Relaxed surfaces of HfCuGe (I4/mmm)

Miller indices refer to the conventional cell with roughly a = 3.8 Å, c = 13.4 Å. A slab's termination, or an adsorbate's site, needn't be the most stable one. Unless it was free, the lattice is the bulk crystal's, which may come from another functional.

A (112) slab (10 Cu, 10 Ge and 10 Hf atoms), relaxed in r2SCAN:
30
Lattice="5.3255 0 0 0 7.2339 0 0 0 26.1196" pbc="T T F"
Ge 0 0.569 7.363
Hf 2.663 1.066 7.888
Cu 1.245 5.738 8.232
Cu 4.08 5.738 8.232
Ge 2.663 3.713 8.335
Hf 0 3.039 8.565
Ge 2.663 6.816 10.036
Hf 0 0.168 10.175
Cu 1.345 4.744 10.583
Cu 3.981 4.744 10.583
Hf 2.663 2.195 10.929
Ge 0 2.71 11.207
Ge 0 5.879 12.468
Hf 2.663 6.413 12.676
Cu 1.331 3.803 13.06
Cu 3.994 3.803 13.06
Hf 0 1.194 13.443
Ge 2.663 1.728 13.651
Ge 2.663 4.897 14.913
Hf 0 5.412 15.19
Cu 1.318 2.863 15.536
Cu 4.007 2.863 15.536
Hf 2.663 0.205 15.944
Ge 0 0.791 16.084
Hf 2.663 4.568 17.555
Ge 0 3.894 17.785
Cu 1.418 1.869 17.888
Cu 3.908 1.869 17.888
Hf 0 6.541 18.232
Ge 2.663 7.037 18.757

A (001) slab (4 Cu, 4 Ge and 4 Hf atoms), relaxed in r2SCAN with the first 5 atoms held:
12
Lattice="3.7657 0 0 0 3.7657 0 0 0 26.7413" pbc="T T F"
Hf 1.883 1.883 11.95
Ge 0 0 12.515
Cu 1.883 0 14.226
Cu 0 1.883 14.226
Ge 0 0 15.937
Cu 1.883 0 7.624
Cu 0 1.883 7.624
Ge 1.883 1.883 9.228
Hf 0 0 9.765
Hf 1.883 1.883 16.481
Hf 0 0 18.691
Ge 1.883 1.883 19.226

A (110) slab (10 Cu, 10 Ge and 10 Hf atoms), relaxed in r2SCAN with the first 12 atoms held:
30
Lattice="5.3255 0 0 -2.6627 6.726 0 0 0 26.9824" pbc="T T F"
Cu 1.331 0 11.494
Cu 3.994 0 11.494
Ge 2.663 1.711 12.825
Hf 0 2.276 12.825
Hf 2.663 4.45 12.825
Ge 0 5.015 12.825
Cu 1.331 0 14.157
Cu 3.994 0 14.157
Ge 0 1.711 15.488
Hf 2.663 2.276 15.488
Hf 0 4.45 15.488
Ge 2.663 5.015 15.488
Ge 2.663 1.721 7.357
Ge 0 5.005 7.357
Hf 0 2.342 7.665
Hf 2.663 4.384 7.665
Cu 1.374 0 8.731
Cu 3.951 0 8.731
Hf 2.663 2.301 10.141
Hf 0 4.425 10.141
Ge 0 1.665 10.194
Ge 2.663 5.061 10.194
Cu 1.42 0 16.708
Cu 3.905 0 16.708
Hf 0 2.235 18.071
Hf 2.663 4.491 18.071
Ge 2.663 1.846 18.429
Ge 0 4.88 18.429
Cu 1.23 0 19.155
Cu 4.095 0 19.155

A (114) slab (10 Cu, 10 Ge and 10 Hf atoms), relaxed in r2SCAN with the first 12 atoms held:
30
Lattice="5.3255 0 0 2.6627 8.579 0 0 0 25.4199" pbc="T T F"
Hf 2.663 7.109 11.288
Ge 5.325 7.552 11.639
Cu 1.331 1.141 11.657
Cu 3.994 1.141 11.657
Ge 5.325 3.309 11.675
Hf 2.663 3.752 12.026
Hf 5.325 5.456 13.376
Ge 2.663 5.899 13.727
Cu 3.994 8.067 13.745
Cu 6.657 8.067 13.745
Ge 2.663 1.656 13.763
Hf 5.325 2.099 14.114
Ge 5.325 6.838 7.441
Hf 2.663 6.94 8.027
Ge 5.325 0.766 9.246
Hf 2.663 0.151 9.269
Ge 2.663 4.826 9.488
Cu 1.395 2.722 9.696
Cu 3.931 2.722 9.696
Hf 5.325 5.444 9.876
Hf 2.663 3.761 15.417
Ge 5.325 4.346 15.795
Cu 4.018 6.461 15.81
Cu 6.633 6.461 15.81
Hf 2.663 0.554 16.165
Ge 2.663 8.462 16.156
Hf 5.325 2.221 17.396
Cu 1.455 4.628 17.712
Cu 3.871 4.628 17.712
Ge 2.663 2.471 18.114
